Relaxed structures from a DFT study of interstitial B at the coincidence interface of C54 TiSi2(001) with Si-terminated 3C-SiC(111)

They can include metastable forms and reference structures, such as a clean host or a free molecule. Learned potentials proposed many of the starting structures, and made any amorphous part.

A slab (BC28Si70Ti21, net moment 1 μB), relaxed in r2SCAN with the first 23 atoms held:
120
Lattice="7.1153 4.1324 0 -7.1577 4.1324 0 0 0 36.32" pbc="T T F"
Si 2.013 2.316 14.02
Si -1.06 2.913 13.993
Si 0.956 5.28 13.977
Si -2.12 5.855 14.02
Si -0.066 8.226 14.012
Si -4.133 3.515 14.056
Si 4.022 4.667 14.057
C -3.802 5.279 14.547
C 0.277 1.771 14.618
C -0.731 4.649 14.614
C -2.76 2.281 14.693
C 5.426 3.492 14.686
C 2.333 4.121 14.692
C 1.263 7.054 14.693
Ti -1.344 1.059 16.422
Si 0.933 2.021 16.514
Si -1.376 4.418 16.481
Ti 0.907 5.341 16.52
Si -3.173 2.805 16.6
Si 2.775 3.618 16.587
Si -6.112 3.726 16.58
Si -1.448 6.82 16.588
Ti -3.806 5.271 16.728
Si 2.005 2.318 6.502
Si -1.057 2.916 6.505
Si -4.112 3.499 6.5
Si 4.035 4.677 6.502
Si 0.968 5.273 6.504
Si -2.089 5.854 6.5
Si -0.063 8.226 6.503
C 0.304 1.733 7.103
C -2.753 2.316 7.102
C 5.397 3.494 7.098
C 2.332 4.092 7.1
C -0.728 4.682 7.11
C -3.79 5.271 7.102
C 1.301 7.046 7.101
Si 0.304 1.729 9.001
Si -2.756 2.318 8.999
Si 5.394 3.498 8.995
Si 2.331 4.09 8.998
Si -0.733 4.682 9.003
Si -3.792 5.273 8.999
Si 1.301 7.044 9
C -1.395 1.134 9.616
C 3.695 2.912 9.617
C 0.629 3.503 9.615
C -2.433 4.091 9.619
C -5.487 4.682 9.622
C 2.664 5.857 9.62
C -0.396 6.454 9.615
Si -1.398 1.135 11.507
Si 3.695 2.909 11.511
Si 0.625 3.494 11.501
Si -2.439 4.093 11.512
Si -5.484 4.684 11.516
Si 2.671 5.859 11.512
Si -0.405 6.46 11.501
C 1.986 2.336 12.121
C -1.083 2.905 12.113
C -4.131 3.482 12.143
C 0.964 5.272 12.117
C -2.089 5.87 12.121
C -0.07 8.229 12.126
C 4.029 4.672 12.152
Ti -0.229 3.203 18.558
Si -0.165 0.467 18.718
Si -2.61 1.714 18.68
Ti -4.9 3.179 18.683
Ti 4.454 3.221 18.676
Si 2.187 4.675 18.693
Si -0.288 5.941 18.739
Si 2.1 1.777 18.828
Si -2.56 4.63 18.831
Si -0.262 1.816 20.806
Si -0.19 4.58 20.807
Ti -2.597 3.166 20.851
Ti 2.147 3.233 20.855
Si -4.972 4.565 20.861
Si 4.584 4.581 20.86
Si 2.085 5.949 20.856
Si -2.636 5.973 20.861
Ti -0.245 7.336 20.862
Ti 0.97 1.14 22.97
Si -1.363 2.536 22.992
Si 3.367 2.53 22.969
Si -3.821 3.868 22.979
Si 0.915 3.863 22.986
Si 5.683 3.872 22.983
Ti -1.418 5.252 22.964
Ti 3.332 5.272 22.977
Si 0.984 6.657 22.986
Ti -1.393 1.119 25.128
Si -3.755 2.542 25.122
Si 0.989 2.533 25.115
Si -6.189 3.858 25.111
Si -1.461 3.881 25.138
Si 3.302 3.88 25.077
Ti -3.786 5.274 25.09
Ti 0.931 5.272 25.129
Si -1.373 6.645 25.091
Si 2.135 1.783 27.231
Ti 4.492 3.167 27.15
Si 2.142 4.6 27.237
Si -0.049 0.54 27.263
Si -2.604 1.757 27.255
Ti -4.951 3.223 27.313
Ti -0.228 3.228 27.291
Si -2.607 4.623 27.293
Si -0.273 6.011 27.29
Ti 2.234 3.17 29.313
Ti -1.771 6.011 29.348
Ti -2.506 3.058 29.39
Si 4.683 4.494 29.394
Si -4.115 4.997 29.411
Si 0.332 7.539 29.407
Si -0.145 1.819 29.514
Si 2.491 5.558 29.472
B -4.842 3.259 29.787
Si -0.043 4.199 29.803

A slab (BC28Si70Ti21, net moment 1 μB), relaxed in r2SCAN with the first 23 atoms held:
120
Lattice="7.1153 4.1324 0 -7.1577 4.1324 0 0 0 36.32" pbc="T T F"
Si 2.013 2.316 14.02
Si -1.06 2.913 13.993
Si 0.956 5.28 13.977
Si -2.12 5.855 14.02
Si -0.066 8.226 14.012
Si -4.133 3.515 14.056
Si 4.022 4.667 14.057
C -3.802 5.279 14.547
C 0.277 1.771 14.618
C -0.731 4.649 14.614
C -2.76 2.281 14.693
C 5.426 3.492 14.686
C 2.333 4.121 14.692
C 1.263 7.054 14.693
Ti -1.344 1.059 16.422
Si 0.933 2.021 16.514
Si -1.376 4.418 16.481
Ti 0.907 5.341 16.52
Si -3.173 2.805 16.6
Si 2.775 3.618 16.587
Si -6.112 3.726 16.58
Si -1.448 6.82 16.588
Ti -3.806 5.271 16.728
Si 2.005 2.318 6.502
Si -1.058 2.916 6.505
Si -4.112 3.499 6.5
Si 4.034 4.677 6.502
Si 0.968 5.273 6.504
Si -2.089 5.854 6.5
Si -0.063 8.227 6.504
C 0.304 1.733 7.104
C -2.753 2.316 7.103
C 5.396 3.494 7.098
C 2.332 4.092 7.1
C -0.728 4.682 7.111
C -3.79 5.272 7.102
C 1.301 7.046 7.101
Si 0.304 1.729 9.001
Si -2.756 2.318 8.999
Si 5.393 3.498 8.995
Si 2.331 4.09 8.998
Si -0.733 4.682 9.003
Si -3.792 5.273 8.999
Si 1.301 7.044 9
C -1.395 1.134 9.617
C 3.695 2.912 9.617
C 0.629 3.503 9.615
C -2.433 4.092 9.619
C -5.487 4.682 9.622
C 2.663 5.857 9.62
C -0.397 6.454 9.615
Si -1.398 1.135 11.507
Si 3.695 2.909 11.511
Si 0.625 3.494 11.501
Si -2.439 4.093 11.512
Si -5.484 4.684 11.516
Si 2.671 5.859 11.512
Si -0.405 6.46 11.501
C 1.986 2.336 12.121
C -1.083 2.905 12.113
C -4.131 3.482 12.143
C 0.964 5.272 12.117
C -2.089 5.87 12.121
C -0.07 8.229 12.126
C 4.029 4.672 12.152
Ti -0.232 3.201 18.556
Si -0.167 0.465 18.716
Si -2.614 1.713 18.68
Ti -4.902 3.177 18.683
Ti 4.453 3.22 18.679
Si 2.184 4.673 18.694
Si -0.291 5.939 18.738
Si 2.098 1.778 18.828
Si -2.563 4.631 18.831
Si -0.269 1.815 20.8
Ti -2.603 3.167 20.849
Si -0.192 4.581 20.81
Ti 2.144 3.231 20.857
Si -4.973 4.565 20.859
Si 4.577 4.584 20.863
Si 2.083 5.944 20.861
Si -2.639 5.969 20.867
Ti -0.248 7.333 20.859
Ti 0.963 1.139 22.961
Si -1.366 2.543 22.974
Si 3.359 2.526 22.979
Si -3.83 3.862 22.983
Si 0.916 3.873 22.987
Si 5.682 3.869 22.976
Ti -1.42 5.25 22.976
Ti 3.328 5.272 22.991
Si 0.982 6.653 22.985
Ti -1.407 1.137 25.095
Si -3.759 2.545 25.138
Si 0.936 2.526 25.098
Si -6.19 3.874 25.095
Si -1.46 3.853 25.15
Si 3.296 3.874 25.09
Ti -3.778 5.258 25.098
Ti 0.921 5.27 25.147
Si -1.382 6.656 25.095
Si -0.224 0.318 27.136
Si 2.163 1.88 27.105
Ti 4.471 3.154 27.19
Si -2.606 1.731 27.272
Ti -4.988 3.228 27.341
Ti -0.224 3.173 27.328
Si -2.583 4.604 27.312
Si 2.146 4.615 27.259
Si -0.295 6.024 27.314
B 1.092 0.905 28.689
Ti 2.203 3.127 29.282
Ti -2.431 3.03 29.403
Si 4.617 4.503 29.43
Si -4.062 4.882 29.381
Si 2.443 5.73 29.417
Ti -1.814 6.04 29.447
Si 0.488 7.122 29.443
Si -0.216 1.985 29.782
Si -0.024 4.294 29.832

A slab (BC28Si70Ti21, net moment 2 μB), relaxed in r2SCAN with the first 23 atoms held:
120
Lattice="7.1153 4.1324 0 -7.1577 4.1324 0 0 0 36.32" pbc="T T F"
Si 2.013 2.316 14.02
Si -1.06 2.913 13.993
Si 0.956 5.28 13.977
Si -2.12 5.855 14.02
Si -0.066 8.226 14.012
Si -4.133 3.515 14.056
Si 4.022 4.667 14.057
C -3.802 5.279 14.547
C 0.277 1.771 14.618
C -0.731 4.649 14.614
C -2.76 2.281 14.693
C 5.426 3.492 14.686
C 2.333 4.121 14.692
C 1.263 7.054 14.693
Ti -1.344 1.059 16.422
Si 0.933 2.021 16.514
Si -1.376 4.418 16.481
Ti 0.907 5.341 16.52
Si -3.173 2.805 16.6
Si 2.775 3.618 16.587
Si -6.112 3.726 16.58
Si -1.448 6.82 16.588
Ti -3.806 5.271 16.728
Si 2.284 3.855 5.148
Si -1.007 2.894 6.495
Si -4.122 3.561 6.49
Si -7.129 4.131 6.493
Si 3.988 4.661 6.541
Si 0.985 5.221 6.544
Si -2.144 5.891 6.494
B 2.006 2.33 6.843
C 0.445 1.777 7.089
C -2.759 2.323 7.077
C 5.411 3.532 7.076
C -0.753 4.688 7.079
C -3.89 5.377 7.086
C 1.318 7.015 7.085
C 2.301 3.934 7.226
Si 0.321 1.733 8.991
Si -2.756 2.319 8.986
Si 5.396 3.507 8.987
Si -0.737 4.683 8.99
Si -3.801 5.286 8.988
Si 1.307 7.037 8.994
Si 2.328 4.069 9.06
C -1.389 1.142 9.602
C 3.707 2.91 9.64
C 0.617 3.504 9.635
C -2.438 4.095 9.6
C -5.485 4.676 9.623
C 2.667 5.852 9.621
C -0.397 6.455 9.602
Si -1.396 1.137 11.5
Si 3.702 2.906 11.521
Si 0.617 3.494 11.51
Si -2.441 4.094 11.503
Si -5.484 4.682 11.515
Si 2.673 5.86 11.514
Si -0.404 6.46 11.496
C 1.986 2.335 12.122
C -1.089 2.905 12.114
C -4.13 3.483 12.143
C 0.964 5.274 12.118
C -2.085 5.866 12.122
C -0.071 8.229 12.123
C 4.032 4.673 12.153
Ti -0.231 3.201 18.558
Si -0.166 0.466 18.717
Si -2.612 1.712 18.679
Ti -4.9 3.177 18.682
Ti 4.454 3.22 18.679
Si 2.184 4.673 18.694
Si -0.29 5.939 18.739
Si 2.1 1.776 18.828
Si -2.562 4.63 18.83
Si -0.265 1.813 20.802
Ti -2.601 3.166 20.85
Si -0.195 4.58 20.807
Ti 2.147 3.23 20.854
Si -4.972 4.564 20.863
Si 4.58 4.582 20.863
Si 2.089 5.943 20.858
Si -2.637 5.969 20.865
Ti -0.247 7.334 20.861
Ti 0.967 1.137 22.968
Si -1.365 2.538 22.977
Si 3.363 2.521 22.975
Si -3.824 3.865 22.985
Si 0.915 3.868 22.977
Si 5.686 3.868 22.978
Ti -1.419 5.254 22.973
Ti 3.332 5.268 22.99
Si 0.986 6.657 22.976
Ti -1.409 1.123 25.099
Si -3.756 2.534 25.136
Si 0.977 2.546 25.098
Si -6.202 3.851 25.095
Si -1.469 3.855 25.126
Si 3.317 3.864 25.091
Ti -3.79 5.271 25.106
Ti 0.936 5.269 25.115
Si -1.386 6.647 25.114
Si -0.08 0.596 27.162
Si 2.101 1.793 27.225
Ti 4.484 3.129 27.209
Si 2.121 4.549 27.214
Si -2.6 1.727 27.264
Ti -4.973 3.202 27.316
Ti -0.243 3.204 27.299
Si -2.608 4.58 27.294
Si -0.331 5.879 27.256
Si 0.166 7.458 29.083
Si -4.219 4.891 29.257
Si 2.442 5.718 29.261
Ti -2.445 3.014 29.392
Ti 2.236 3.192 29.377
Ti -1.848 5.936 29.422
Si -0.099 1.799 29.496
Si 4.677 4.482 29.456
Si -0.059 4.167 29.825

A slab (BC28Si70Ti21, net moment 1 μB), relaxed in r2SCAN with the first 23 atoms held:
120
Lattice="7.1153 4.1324 0 -7.1577 4.1324 0 0 0 36.32" pbc="T T F"
Si 2.013 2.316 14.02
Si -1.06 2.913 13.993
Si 0.956 5.28 13.977
Si -2.12 5.855 14.02
Si -0.066 8.226 14.012
Si -4.133 3.515 14.056
Si 4.022 4.667 14.057
C -3.802 5.279 14.547
C 0.277 1.771 14.618
C -0.731 4.649 14.614
C -2.76 2.281 14.693
C 5.426 3.492 14.686
C 2.333 4.121 14.692
C 1.263 7.054 14.693
Ti -1.344 1.059 16.422
Si 0.933 2.021 16.514
Si -1.376 4.418 16.481
Ti 0.907 5.341 16.52
Si -3.173 2.805 16.6
Si 2.775 3.618 16.587
Si -6.112 3.726 16.58
Si -1.448 6.82 16.588
Ti -3.806 5.271 16.728
Si 2.005 2.318 6.502
Si -1.057 2.916 6.505
Si -4.112 3.499 6.5
Si 4.035 4.677 6.502
Si 0.968 5.273 6.504
Si -2.089 5.854 6.5
Si -0.063 8.226 6.504
C 0.304 1.733 7.103
C -2.753 2.316 7.102
C 5.397 3.494 7.098
C 2.332 4.092 7.1
C -0.728 4.682 7.11
C -3.79 5.271 7.102
C 1.301 7.046 7.101
Si 0.304 1.729 9.001
Si -2.756 2.318 8.999
Si 5.394 3.498 8.995
Si 2.331 4.09 8.998
Si -0.733 4.682 9.003
Si -3.792 5.273 8.999
Si 1.301 7.044 9
C -1.395 1.134 9.616
C 3.695 2.912 9.617
C 0.629 3.503 9.615
C -2.433 4.091 9.619
C -5.487 4.682 9.622
C 2.664 5.857 9.62
C -0.396 6.454 9.614
Si -1.398 1.134 11.507
Si 3.695 2.909 11.511
Si 0.625 3.494 11.501
Si -2.439 4.093 11.512
Si -5.484 4.684 11.516
Si 2.671 5.859 11.512
Si -0.405 6.46 11.501
C 1.986 2.336 12.121
C -1.083 2.905 12.113
C -4.131 3.482 12.143
C 0.964 5.272 12.117
C -2.089 5.87 12.121
C -0.07 8.229 12.126
C 4.029 4.672 12.152
Ti -0.231 3.201 18.56
Si -0.168 0.466 18.714
Si -2.611 1.712 18.678
Ti -4.899 3.178 18.684
Ti 4.452 3.218 18.678
Si 2.183 4.672 18.692
Si -0.288 5.939 18.736
Si 2.098 1.776 18.829
Si -2.561 4.631 18.832
Si -0.264 1.809 20.805
Ti -2.601 3.166 20.849
Si -0.193 4.582 20.809
Ti 2.15 3.23 20.855
Si -4.972 4.567 20.868
Si 4.583 4.581 20.859
Si 2.09 5.945 20.858
Si -2.637 5.968 20.87
Ti -0.245 7.333 20.854
Ti 0.965 1.143 22.981
Si -1.363 2.544 22.975
Si 3.358 2.517 22.983
Si -3.819 3.868 22.988
Si 0.917 3.864 22.978
Si 5.685 3.861 22.965
Ti -1.417 5.248 22.981
Ti 3.337 5.264 22.989
Si 0.985 6.658 22.967
Ti -1.417 1.122 25.08
Si -3.742 2.532 25.118
Si 0.946 2.563 25.13
Si -6.208 3.854 25.086
Si 3.315 3.859 25.097
Ti -3.797 5.267 25.123
Ti 0.947 5.27 25.103
Si -1.398 6.651 25.093
Si -1.444 3.847 25.166
Si -0.121 0.586 27.153
Si -2.566 1.742 27.23
Si 2.081 1.818 27.234
Ti 4.51 3.107 27.221
Si 2.162 4.577 27.191
Si -0.299 5.905 27.209
Ti -4.967 3.252 27.269
Si -2.616 4.569 27.298
Ti -0.226 3.279 27.467
Si 0.225 7.368 29.106
Si 2.351 5.812 29.24
Si -4.222 4.987 29.268
B 0.478 5.038 29.324
Si -0.264 1.554 29.44
Ti -2.605 2.995 29.375
Ti 2.05 3.256 29.373
Si 4.531 4.495 29.362
Ti -1.668 5.706 29.423
Si -0.397 3.675 30.427

A slab (BC28Si70Ti21, net moment 4 μB), relaxed in r2SCAN with the first 23 atoms held:
120
Lattice="7.1153 4.1324 0 -7.1577 4.1324 0 0 0 36.32" pbc="T T F"
Si 2.013 2.316 14.02
Si -1.06 2.913 13.993
Si 0.956 5.28 13.977
Si -2.12 5.855 14.02
Si -0.066 8.226 14.012
Si -4.133 3.515 14.056
Si 4.022 4.667 14.057
C -3.802 5.279 14.547
C 0.277 1.771 14.618
C -0.731 4.649 14.614
C -2.76 2.281 14.693
C 5.426 3.492 14.686
C 2.333 4.121 14.692
C 1.263 7.054 14.693
Ti -1.344 1.059 16.422
Si 0.933 2.021 16.514
Si -1.376 4.418 16.481
Ti 0.907 5.341 16.52
Si -3.173 2.805 16.6
Si 2.775 3.618 16.587
Si -6.112 3.726 16.58
Si -1.448 6.82 16.588
Ti -3.806 5.271 16.728
B 0.307 1.727 5.537
Si -0.006 0.02 6.508
Si 1.945 2.3 6.507
Si -1.007 2.863 6.507
Si -4.104 3.498 6.463
Si 4.025 4.67 6.463
Si 0.968 5.282 6.464
Si -2.091 5.861 6.465
C -2.737 2.307 7.067
C 5.409 3.507 7.064
C 2.317 4.081 7.067
C -0.727 4.664 7.063
C -3.802 5.278 7.066
C 1.303 7.061 7.068
C 0.309 1.727 7.33
Si -2.749 2.314 8.982
Si 5.397 3.505 8.979
Si 2.325 4.085 8.981
Si -0.73 4.676 8.98
Si -3.798 5.273 8.982
Si 1.302 7.05 8.983
Si 0.305 1.727 9.11
C -1.409 1.129 9.645
C 3.695 2.912 9.597
C 0.631 3.518 9.642
C -2.432 4.091 9.597
C 2.664 5.856 9.595
C -0.397 6.453 9.592
C -5.474 4.671 9.651
Si -1.41 1.131 11.52
Si 3.693 2.908 11.501
Si 0.627 3.507 11.513
Si -2.437 4.092 11.501
Si -5.475 4.675 11.53
Si 2.671 5.859 11.501
Si -0.405 6.461 11.49
C 1.987 2.336 12.122
C -1.084 2.906 12.114
C -4.124 3.477 12.146
C 0.965 5.281 12.119
C -2.09 5.869 12.113
C -0.071 8.228 12.126
C 4.021 4.668 12.154
Ti -0.23 3.203 18.558
Si -0.166 0.467 18.717
Si -2.612 1.713 18.68
Ti -4.9 3.179 18.683
Ti 4.454 3.221 18.679
Si 2.184 4.675 18.694
Si -0.29 5.941 18.739
Si 2.1 1.778 18.828
Si -2.562 4.631 18.83
Si -0.266 1.815 20.802
Ti -2.602 3.168 20.85
Si -0.195 4.582 20.807
Ti 2.147 3.232 20.854
Si -4.972 4.566 20.863
Si 4.58 4.584 20.863
Si 2.088 5.945 20.858
Si -2.637 5.971 20.865
Ti -0.247 7.336 20.861
Ti 0.968 1.14 22.968
Si -1.364 2.542 22.977
Si 3.363 2.524 22.975
Si -3.824 3.868 22.986
Si 0.916 3.871 22.978
Si 5.686 3.871 22.978
Ti -1.419 5.257 22.973
Ti 3.332 5.271 22.99
Si 0.986 6.66 22.976
Ti -1.409 1.127 25.099
Si -3.756 2.538 25.136
Si 0.977 2.549 25.098
Si -6.202 3.854 25.095
Si -1.468 3.859 25.126
Si 3.317 3.868 25.091
Ti -3.79 5.275 25.107
Ti 0.937 5.272 25.115
Si -1.386 6.65 25.114
Si -0.079 0.601 27.162
Si 2.102 1.797 27.226
Ti 4.484 3.134 27.208
Si 2.122 4.553 27.214
Si -2.599 1.731 27.264
Ti -4.972 3.206 27.316
Ti -0.243 3.209 27.299
Si -2.608 4.585 27.294
Si -0.33 5.884 27.257
Si 0.167 7.463 29.083
Si -4.218 4.896 29.257
Si 2.443 5.723 29.261
Ti -2.444 3.018 29.392
Ti 2.236 3.197 29.378
Ti -1.847 5.941 29.422
Si -0.098 1.804 29.496
Si 4.678 4.487 29.456
Si -0.059 4.173 29.825

A slab (BC28Si70Ti21, net moment 7 μB), relaxed in r2SCAN with the first 23 atoms held:
120
Lattice="7.1153 4.1324 0 -7.1577 4.1324 0 0 0 36.32" pbc="T T F"
Si 2.013 2.316 14.02
Si -1.06 2.913 13.993
Si 0.956 5.28 13.977
Si -2.12 5.855 14.02
Si -0.066 8.226 14.012
Si -4.133 3.515 14.056
Si 4.022 4.667 14.057
C -3.802 5.279 14.547
C 0.277 1.771 14.618
C -0.731 4.649 14.614
C -2.76 2.281 14.693
C 5.426 3.492 14.686
C 2.333 4.121 14.692
C 1.263 7.054 14.693
Ti -1.344 1.059 16.422
Si 0.933 2.021 16.514
Si -1.376 4.418 16.481
Ti 0.907 5.341 16.52
Si -3.173 2.805 16.6
Si 2.775 3.618 16.587
Si -6.112 3.726 16.58
Si -1.448 6.82 16.588
Ti -3.806 5.271 16.728
Si 2.005 2.319 6.498
Si -1.055 2.909 6.5
Si -4.116 3.5 6.498
Si 4.033 4.681 6.498
Si 0.972 5.271 6.499
Si -2.091 5.861 6.495
Si -0.061 8.222 6.5
C 0.308 1.728 7.106
C -2.754 2.319 7.104
C 5.396 3.499 7.101
C 2.334 4.09 7.103
C -0.728 4.681 7.102
C -3.789 5.272 7.103
C 1.303 7.042 7.106
Si 0.305 1.727 9.002
Si -2.756 2.319 9
Si 5.394 3.5 8.997
Si 2.332 4.089 8.999
Si -0.733 4.682 8.998
Si -3.791 5.273 9
Si 1.302 7.042 9.002
C -1.395 1.136 9.618
C 3.696 2.912 9.618
C 0.629 3.503 9.614
C -2.432 4.092 9.618
C -5.486 4.681 9.623
C 2.665 5.856 9.621
C -0.397 6.454 9.614
Si -1.398 1.135 11.507
Si 3.695 2.909 11.511
Si 0.625 3.495 11.5
Si -2.438 4.093 11.511
Si -5.484 4.683 11.517
Si 2.671 5.859 11.512
Si -0.405 6.46 11.5
C 1.986 2.336 12.121
C -1.083 2.905 12.113
C -4.13 3.482 12.143
C 0.964 5.272 12.117
C -2.089 5.869 12.121
C -0.07 8.229 12.126
C 4.03 4.672 12.152
Ti -0.232 3.2 18.558
Si -0.168 0.464 18.718
Si -2.612 1.712 18.679
Ti -4.902 3.177 18.683
Ti 4.452 3.219 18.676
Si 2.184 4.673 18.694
Si -0.291 5.939 18.739
Si 2.098 1.775 18.828
Si -2.563 4.627 18.831
Si -0.267 1.813 20.806
Si -0.194 4.577 20.808
Ti -2.602 3.163 20.852
Ti 2.142 3.23 20.855
Si -4.976 4.562 20.862
Si 4.579 4.578 20.861
Si 2.08 5.946 20.857
Si -2.641 5.97 20.862
Ti -0.25 7.333 20.863
Ti 0.965 1.136 22.971
Si -1.369 2.532 22.993
Si 3.36 2.526 22.97
Si -3.828 3.865 22.98
Si 0.909 3.859 22.987
Si 5.677 3.868 22.983
Ti -1.423 5.248 22.964
Ti 3.326 5.268 22.979
Si 0.979 6.653 22.986
Ti -1.399 1.115 25.129
Si -3.762 2.538 25.122
Si 0.982 2.529 25.116
Si -6.196 3.854 25.113
Si -1.468 3.876 25.139
Si 3.295 3.876 25.078
Ti -3.793 5.27 25.092
Ti 0.924 5.268 25.129
Si -1.38 6.641 25.092
Si 2.127 1.778 27.231
Ti 4.485 3.163 27.152
Si 2.135 4.596 27.238
Si -0.059 0.534 27.265
Si -2.611 1.753 27.255
Ti -4.957 3.217 27.314
Ti -0.236 3.223 27.292
Si -2.614 4.619 27.294
Si -0.28 6.006 27.29
Ti 2.224 3.165 29.314
Ti -1.777 6.008 29.348
Ti -2.515 3.053 29.391
Si 4.673 4.491 29.393
Si -4.123 4.993 29.413
Si 0.326 7.535 29.41
Si -0.155 1.814 29.515
Si 2.481 5.553 29.473
B -4.849 3.255 29.789
Si -0.053 4.193 29.803
